Relaxed surfaces of HfZr4N4 (C2/m)

Miller indices refer to the conventional cell with roughly a = 10.7 Å, b = 3.2 Å, c = 7.9 Å, beta = 119.5°. A slab's termination, or an adsorbate's site, needn't be the most stable one. Unless it was free, the lattice is the bulk crystal's, which may come from another functional.

A (31-2) slab (5 Hf, 20 N and 20 Zr atoms), relaxed in r2SCAN+rVV10:
45
Lattice="7.2234 0 0 -0.0446 7.2186 0 0 0 24.2648" pbc="T T F"
N 5 6.526 7.43
N 3.59 3.636 7.475
Zr 5.717 4.439 7.52
N 0.742 5.059 7.459
N 2.195 0.716 7.576
Zr 4.279 1.425 7.633
Zr 1.501 2.967 7.673
Hf 2.887 5.761 7.692
Zr 0.013 7.106 7.657
N 0.093 0.016 9.842
N 4.3 1.424 9.788
N 2.833 5.8 9.815
Zr 5.073 6.504 9.792
Hf 2.189 0.732 9.87
Zr 6.495 2.115 9.877
N 1.497 2.86 9.875
Zr 3.656 3.637 9.867
Zr 0.678 5.042 9.864
Zr 4.374 1.508 12.041
N 2.164 0.74 12.092
N 6.586 2.164 12.13
Hf 1.466 2.885 12.132
N 3.57 3.605 12.135
Zr 2.896 5.773 12.143
Zr -0.007 7.214 12.122
Zr 5.782 4.262 12.224
N 0.768 5.029 12.173
Zr 2.255 0.727 14.401
Zr 6.5 2.132 14.398
N 1.436 2.909 14.39
Zr 3.661 3.654 14.388
Hf 0.744 5.037 14.395
N 2.84 5.753 14.422
N 0.056 7.187 14.45
N 5.856 4.345 14.477
Zr 5.039 6.484 14.472
Hf 0.046 0.008 16.573
Zr 1.432 2.802 16.592
Zr 5.877 4.345 16.632
Zr 2.876 5.882 16.608
Zr 4.439 1.33 16.745
N 0.738 5.053 16.689
N 2.191 0.71 16.805
N 6.566 2.133 16.79
N 5.112 6.462 16.835

A (201) slab (4 Hf, 16 N and 16 Zr atoms), relaxed in r2SCAN+rVV10:
36
Lattice="3.2309 0 0 1.6154 11.5774 0 0 0 27.0421" pbc="T T F"
Zr 3.231 1.156 7.618
N 3.231 11.27 7.698
Zr 1.615 9.763 8.233
N 3.231 8.117 8.396
Hf 1.615 6.706 8.876
N 3.231 5.116 9.058
Zr 1.615 3.539 9.32
N 3.231 1.933 9.673
Zr 1.615 0.346 10.014
Zr 3.231 8.624 10.733
N 1.615 7.055 10.95
Zr 3.231 5.498 11.345
N 1.615 3.851 11.539
Hf 3.231 2.35 11.885
N 1.615 0.798 12.237
Zr 1.615 10.745 12.626
N 3.231 9.209 12.947
Zr 1.615 7.642 13.185
Zr 1.615 4.297 13.857
N 3.231 2.73 14.095
Zr 1.615 1.194 14.416
N 1.615 11.141 14.805
Hf 3.231 9.589 15.158
N 1.615 8.088 15.503
Zr 3.231 6.441 15.697
N 1.615 4.884 16.092
Zr 3.231 3.315 16.309
Zr 3.231 0.015 17.028
N 3.231 10.006 17.369
Zr 1.615 8.4 17.722
N 3.231 6.823 17.984
Hf 1.615 5.233 18.166
N 3.231 3.822 18.646
Zr 1.615 2.176 18.809
N 3.231 0.669 19.344
Zr 3.231 10.783 19.424

A (101) slab (5 Hf, 20 N and 20 Zr atoms), relaxed in r2SCAN+rVV10:
45
Lattice="3.2309 0 0 0 16.1908 0 0 0 24.2151" pbc="T T F"
N 0 3.26 7.418
N 0 9.805 7.523
N 0 16.161 7.47
Zr 1.615 1.637 7.607
Zr 1.615 4.725 7.612
Zr 1.615 8.261 7.6
N 0 13.063 7.56
Zr 1.615 11.422 7.67
Hf 1.615 14.677 7.687
Zr 0 3.33 9.831
N 1.615 4.904 9.846
Zr 0 6.504 9.814
N 1.615 8.212 9.757
N 1.615 11.356 9.787
N 1.615 14.64 9.785
Zr 0 0.044 9.877
Hf 0 9.793 9.856
Zr 0 13.036 9.882
Zr 1.615 8.13 11.982
N 0 0.123 12.147
N 0 3.361 12.131
Hf 1.615 4.926 12.108
N 0 6.491 12.084
N 0 9.729 12.068
Zr 1.615 11.325 12.102
Zr 1.615 14.718 12.113
Zr 1.615 1.722 12.233
Zr 0 9.808 14.338
Zr 0 13.007 14.333
Hf 0 0.059 14.359
Zr 0 3.348 14.402
N 1.615 4.948 14.369
Zr 0 6.522 14.384
N 1.615 11.403 14.43
N 1.615 14.686 14.428
N 1.615 1.64 14.458
Hf 1.615 11.366 16.528
Zr 1.615 14.62 16.546
Zr 1.615 1.591 16.615
Zr 1.615 5.127 16.603
Zr 1.615 8.215 16.608
N 0 0.047 16.692
N 0 9.882 16.745
N 0 12.98 16.656
N 0 6.592 16.797

A (51-3) slab (6 Hf, 24 N and 24 Zr atoms), relaxed in r2SCAN+rVV10:
54
Lattice="7.2234 0 0 -0.7672 9.6579 0 0 0 24.9073" pbc="T T F"
Zr 4.255 8.691 7.586
N 2.225 8.068 7.764
N 5.01 6.778 7.908
Zr 0.117 7.43 7.969
N 0.728 5.399 8.293
Hf 2.9 6.076 8.383
Zr 5.743 4.808 8.509
N 3.599 4.017 8.623
Zr 1.477 3.429 9.002
Zr 4.268 2.019 9.257
N 2.197 1.282 9.428
Zr 0.038 0.52 9.542
N 4.267 9.497 9.574
Hf 2.148 8.859 9.843
N 0.06 8.131 10.026
Zr 5.08 7.382 10.195
N 2.841 6.708 10.402
Zr 0.697 6.002 10.609
Zr 3.671 4.612 10.977
N 1.507 3.863 11.119
Zr 6.491 3.139 11.331
N 4.282 2.46 11.387
N 0.077 1.069 11.706
Hf 2.183 1.767 11.65
Zr 5.097 0.398 11.79
N 2.127 9.343 12.029
Zr 0.008 8.63 12.251
Zr 2.88 7.238 12.657
N 0.761 6.525 12.878
Zr 5.782 5.812 13.117
N 3.579 5.141 13.201
Hf 1.472 4.443 13.257
N 6.597 3.75 13.52
Zr 4.388 3.071 13.576
N 2.149 2.347 13.788
Zr -0.016 1.598 13.931
Zr 2.959 0.208 14.298
N 0.048 9.16 14.505
Zr 5.032 8.486 14.712
N 2.828 7.737 14.882
Hf 0.74 7.008 15.064
N 5.845 6.371 15.333
Zr 3.618 5.69 15.365
N 1.459 4.928 15.479
Zr 6.611 4.191 15.651
Zr 2.178 2.781 15.905
N 0.056 2.193 16.285
Zr 5.136 1.402 16.398
Hf 0.755 0.134 16.524
N 2.928 0.811 16.614
Zr 2.772 8.438 16.938
N 5.102 9.09 16.999
N 0.663 7.8 17.143
Zr 5.856 7.177 17.321

A (31-1) slab (5 Hf, 20 N and 20 Zr atoms), relaxed in r2SCAN+rVV10:
45
Lattice="7.2234 0 0 2.123 6.8995 0 0 0 26.5964" pbc="T T F"
Zr 7.661 4.587 7.536
N 7.652 6.67 7.758
Zr 5.651 1.924 8.124
N 5.678 4.316 8.197
Hf 5.7 6.526 8.697
N 3.627 1.877 8.81
Zr 3.655 4.195 9.037
N 3.602 6.453 9.208
Zr 1.481 1.742 9.452
Zr 8.681 6.357 9.755
N 6.44 1.74 10.111
Zr 6.525 4.039 10.419
N 6.423 6.34 10.667
Hf 4.345 1.669 10.95
N 4.357 3.909 11.148
Zr 4.274 6.224 11.471
N 2.223 1.592 11.596
Zr 2.157 3.794 11.931
Zr 7.241 1.584 12.219
N 7.182 3.81 12.571
Zr 7.259 6.066 12.799
N 5.04 1.472 13.037
Hf 5.079 3.715 13.298
N 5.119 5.958 13.559
Zr 2.899 1.364 13.797
N 2.976 3.62 14.025
Zr 2.917 5.846 14.377
Zr 8.001 3.636 14.666
N 7.935 5.838 15
Zr 5.884 1.206 15.126
N 5.801 3.52 15.449
Hf 5.813 5.761 15.647
N 3.735 1.089 15.929
Zr 3.633 3.391 16.178
N 3.719 5.69 16.486
Zr 1.477 1.073 16.841
Zr 8.677 5.688 17.144
N 6.556 0.977 17.389
Zr 6.503 3.235 17.56
N 6.531 5.553 17.786
Hf 4.458 0.904 17.9
N 4.481 3.114 18.399
Zr 4.507 5.506 18.473
N 2.506 0.76 18.838
Zr 2.497 2.843 19.06

A (001) slab (2 Hf, 8 N and 8 Zr atoms), relaxed in r2SCAN+rVV10:
18
Lattice="3.2309 0 0 -1.6154 5.3501 0 0 0 27.3863" pbc="T T F"
Zr 0 2.935 7.658
N 1.615 4.298 8.213
Zr 1.615 0.386 8.861
N 0 1.976 9.562
Hf 1.615 3.382 10.321
N 0 4.821 10.904
Zr 0 0.983 11.578
N 1.615 2.416 12.304
Zr 0 3.834 12.991
Zr 1.615 1.516 14.395
N 0 2.934 15.082
Zr 1.615 4.367 15.808
N 1.615 0.529 16.482
Hf 0 1.968 17.065
N 1.615 3.374 17.824
Zr 0 4.964 18.525
N 0 1.052 19.174
Zr 1.615 2.415 19.728

A (203) slab (6 Hf, 24 N and 24 Zr atoms), relaxed in r2SCAN+rVV10:
54
Lattice="3.2309 0 0 1.6154 21.1541 0 0 0 25.1442" pbc="T T F"
Zr 1.615 18.002 7.556
N 3.231 19.511 7.644
Zr 1.615 21.074 7.998
N 1.615 1.55 8.09
Hf 3.231 3.115 8.411
N 1.615 4.606 8.366
Zr 3.231 6.22 8.709
N 1.615 7.852 8.705
Zr 3.231 9.268 9.046
Zr 3.231 12.65 9.299
N 1.615 14.153 9.343
Zr 3.231 15.756 9.457
N 1.615 17.566 9.617
Hf 3.231 19.151 9.952
N 1.615 20.716 10.094
Zr 1.615 1.218 10.395
N 3.231 2.817 10.489
Zr 1.615 4.397 10.77
Zr 1.615 7.628 11.116
N 3.231 9.198 11.258
Zr 1.615 10.782 11.44
N 3.231 12.466 11.453
Hf 1.615 14.034 11.656
N 3.231 15.589 11.705
Zr 1.615 17.213 11.808
N 3.231 18.786 12.115
Zr 1.615 20.369 12.352
Zr 3.231 2.632 12.792
N 1.615 4.215 13.029
Zr 3.231 5.789 13.336
N 1.615 7.412 13.439
Hf 3.231 8.968 13.488
N 1.615 10.536 13.691
Zr 3.231 12.22 13.704
N 1.615 13.804 13.887
Zr 3.231 15.374 14.028
Zr 3.231 18.605 14.374
Zr 1.615 0.63 14.749
N 1.615 20.184 14.655
N 3.231 2.286 15.05
Hf 1.615 3.85 15.192
N 3.231 5.436 15.527
Zr 1.615 7.245 15.687
N 3.231 8.849 15.801
Zr 1.615 10.352 15.845
Zr 1.615 13.733 16.098
N 3.231 15.149 16.439
Zr 1.615 16.782 16.435
Hf 1.615 19.887 16.734
N 3.231 18.395 16.778
N 1.615 0.298 17.054
Zr 3.231 1.927 17.146
N 1.615 3.491 17.5
Zr 3.231 5 17.588

A (31-3) slab (6 Hf, 24 N and 24 Zr atoms), relaxed in r2SCAN+rVV10:
54
Lattice="7.2187 0 0 2.2137 8.2556 0 0 0 26.4953" pbc="T T F"
Zr 4.498 2.229 7.571
N 6.462 2.912 7.703
Zr 1.306 3.439 7.979
N 3.664 4.112 8.116
N 7.95 5.495 8.377
Hf 5.806 4.847 8.458
Zr 2.909 6.087 8.725
N 5.036 6.866 8.728
Zr 7.154 7.502 8.957
Zr 2.27 0.601 9.442
N 4.332 1.441 9.586
Zr 6.502 2.043 9.849
N 1.47 2.805 10.044
Hf 3.61 3.454 10.282
N 5.765 4.136 10.441
Zr 7.944 4.893 10.695
N 2.928 5.519 10.803
Zr 5.072 6.282 11.042
Zr 2.257 7.634 11.466
N 2.174 0.135 11.661
Zr 4.351 0.788 11.812
N 6.537 1.468 12.123
Hf 1.446 2.149 12.212
N 3.6 2.816 12.435
Zr 5.81 3.542 12.659
N 7.975 4.175 12.843
Zr 2.857 4.953 12.961
Zr 7.332 6.298 13.534
N 2.214 7.076 13.652
Zr 4.379 7.709 13.836
N 4.375 0.18 14.061
Hf 6.529 0.846 14.283
N 1.438 1.528 14.372
Zr 3.624 2.207 14.683
N 5.801 2.86 14.834
Zr 7.931 3.617 15.03
Zr 5.117 4.969 15.454
N 7.26 5.732 15.692
Zr 2.244 6.358 15.8
N 4.424 7.116 16.054
Hf 6.579 7.797 16.214
N 6.505 0.191 16.452
Zr 1.473 0.953 16.647
N 3.643 1.554 16.91
Zr 5.705 2.395 17.053
Zr 3.035 3.749 17.538
N 5.153 4.385 17.767
Zr 7.28 5.165 17.771
Hf 4.383 6.404 18.038
N 2.238 5.756 18.118
N 6.525 7.139 18.38
Zr 8.883 7.812 18.517
N 1.513 0.083 18.793
Zr 3.477 0.767 18.925

A (20-5) slab (7 Hf, 28 N and 28 Zr atoms), relaxed in r2SCAN+rVV10:
63
Lattice="3.2309 0 0 -1.6154 23.8243 0 0 0 29.7944" pbc="T T F"
Zr 0 4.188 7.874
N 1.615 5.471 8.616
Zr 1.615 9.564 9.158
N 0 2.971 9.482
Zr 0 6.738 9.582
N 0 10.746 10.042
Hf 1.615 4.119 10.467
N 1.615 8.127 10.713
Zr 0 14.817 10.665
Zr 0 1.527 11.054
Zr 1.615 11.975 11.055
N 0 5.396 11.371
N 1.615 15.978 11.596
Hf 0 9.294 11.831
N 1.615 2.619 12.063
N 0 13.332 12.187
Zr 1.615 19.989 12.283
Zr 1.615 6.659 12.406
Zr 0 17.151 12.655
N 1.615 10.522 12.77
Zr 0 3.853 13.117
N 0 21.111 13.227
Hf 1.615 14.473 13.318
N 0 7.821 13.493
Zr 1.615 1.251 13.827
Zr 0 11.796 13.808
N 1.615 18.441 13.806
N 0 15.688 14.331
Zr 1.615 22.245 14.328
Zr 1.615 8.99 14.525
N 0 2.413 14.878
N 1.615 12.95 14.917
Hf 0 19.593 14.897
Zr 0 6.372 15.269
Zr 1.615 16.942 15.467
N 0 23.499 15.464
Zr 1.615 3.567 15.986
Zr 0 14.112 15.968
N 1.615 20.745 15.988
N 1.615 7.542 16.302
Hf 0 0.889 16.477
N 0 18.076 16.567
Zr 1.615 11.509 16.678
N 0 4.841 17.025
Zr 0 22.035 17.139
Zr 0 8.704 17.389
Zr 1.615 19.198 17.512
N 1.615 2.031 17.607
N 0 12.744 17.732
Hf 1.615 6.069 17.964
N 1.615 23.209 18.198
N 1.615 9.967 18.424
Zr 0 3.387 18.739
Zr 1.615 13.836 18.74
Zr 1.615 0.545 19.13
N 0 7.235 19.081
Hf 0 11.244 19.327
N 1.615 4.617 19.752
Zr 1.615 8.625 20.212
N 1.615 12.392 20.312
Zr 0 5.799 20.637
N 0 9.891 21.178
Zr 1.615 11.174 21.921

A (11-1) slab (4 Hf, 16 N and 16 Zr atoms), relaxed in r2SCAN+rVV10:
36
Lattice="5.5887 0 0 -0.8762 7.1701 0 0 0 26.3112" pbc="T T F"
Zr 4.493 2.127 7.684
N 3.598 4.025 7.856
Zr 2.812 6.046 8.119
N 2.842 1.107 8.375
Hf 1.898 3.185 8.814
N 1.003 5.23 8.928
Zr 1.095 0.151 9.235
N 0.017 2.22 9.583
Zr 4.731 4.316 9.849
Zr 3.745 1.232 10.519
N 2.782 3.255 10.77
Zr 1.882 5.368 11.067
N 1.838 0.31 11.364
Hf 0.914 2.327 11.651
N 0.046 4.36 11.954
Zr 4.795 6.461 12.29
N 4.722 1.384 12.605
Zr 3.754 3.403 12.876
Zr 2.811 0.399 13.435
N 1.844 2.418 13.706
Zr 0.894 4.511 14.021
N 0.055 6.612 14.357
Hf 0.063 1.475 14.66
N 4.727 3.492 14.947
Zr 3.808 5.604 15.244
N 3.783 0.547 15.541
Zr 2.821 2.57 15.793
Zr 0.959 6.656 16.462
N 0.96 1.582 16.729
Zr -0.118 3.651 17.076
N 4.687 5.742 17.384
Hf 4.667 0.617 17.497
N 3.723 2.695 17.937
Zr 2.878 4.926 18.192
N 2.092 6.948 18.455
Zr 2.073 1.675 18.628

A (20-1) slab (3 Hf, 12 N and 12 Zr atoms), relaxed in r2SCAN+rVV10:
27
Lattice="3.2309 0 0 1.6154 7.0405 0 0 0 29.6701" pbc="T T F"
Zr 3.231 2.323 7.62
N 3.231 4.365 8.175
Zr 3.231 6.537 8.561
N 1.615 1.873 9.019
Hf 1.615 4.051 9.616
N 1.615 6.242 10.066
Zr 3.231 1.456 10.536
N 3.231 3.687 11.155
Zr 3.231 5.869 11.672
Zr 1.615 3.289 12.764
N 1.615 5.462 13.306
Zr 3.231 0.68 13.864
N 3.231 2.951 14.303
Hf 3.231 5.12 14.835
N 1.615 0.247 15.367
Zr 1.615 2.519 15.806
N 1.615 4.777 16.364
Zr 1.615 6.95 16.906
Zr 3.231 4.37 17.998
N 3.231 6.552 18.515
Zr 1.615 1.743 19.134
N 1.615 3.997 19.604
Hf 1.615 6.188 20.054
N 3.231 1.325 20.651
Zr 3.231 3.702 21.109
N 3.231 5.874 21.495
Zr 1.615 0.876 22.05

A (31-4) slab (7 Hf, 28 N and 28 Zr atoms), relaxed in r2SCAN+rVV10:
63
Lattice="7.2187 0 0 -2.836 9.7775 0 0 0 27.7394" pbc="T T F"
Zr -0.652 4.283 7.673
N 1.378 4.81 7.909
Zr 3.434 5.317 8.263
N -1.407 5.994 8.544
Hf 0.742 6.612 9.027
N 2.879 7.262 9.078
Zr 4.472 2.396 9.209
N -0.731 3.12 9.46
Zr -2.154 7.788 9.531
N -0.024 8.529 9.711
Zr 1.42 3.608 9.835
Zr 2.086 9.102 10.054
N 3.651 4.266 10.185
Hf 5.773 4.942 10.592
Zr 2.268 0.575 10.811
N 0.718 5.508 10.834
N 4.353 1.317 11.15
Zr 2.891 6.178 11.227
Zr 6.517 1.923 11.446
N 5.076 6.827 11.482
N 1.477 2.553 11.889
Zr 0.011 7.481 11.855
Hf 3.62 3.176 12.146
N 5.769 3.794 12.496
Zr 4.439 8.729 12.552
Zr 0.747 4.461 12.868
N -0.658 9.424 12.882
Zr 4.34 0.244 13.175
N 2.927 5.047 13.186
Zr 5.039 5.776 13.462
N 6.539 0.867 13.577
Hf 1.463 1.495 13.87
N 3.605 2.123 14.162
Zr 2.269 6.992 14.277
Zr 5.804 2.747 14.564
N 4.382 7.721 14.553
N 0.747 3.344 14.857
Zr -0.658 8.307 14.871
Zr 2.869 4.039 15.188
N 1.539 8.974 15.244
Hf 3.688 9.592 15.594
N 1.448 0.437 15.85
Zr 0.078 5.287 15.884
Zr 3.627 1.068 16.294
N 2.232 5.941 16.258
Zr 4.417 6.59 16.513
N 5.791 1.674 16.589
Zr 0.657 2.415 16.928
N -0.629 7.261 16.905
Hf 1.535 7.826 17.148
N 3.657 8.502 17.555
Zr 5.222 3.666 17.686
Zr -1.331 9.16 17.905
N 0.113 4.239 18.029
Zr 2.243 4.981 18.208
N 0.82 9.648 18.279
Zr 5.672 0.594 18.53
N 4.429 5.506 18.661
Hf -0.652 6.156 18.713
N 1.497 6.774 19.195
Zr 3.874 7.451 19.477
N -1.289 7.958 19.831
Zr 0.741 8.485 20.066
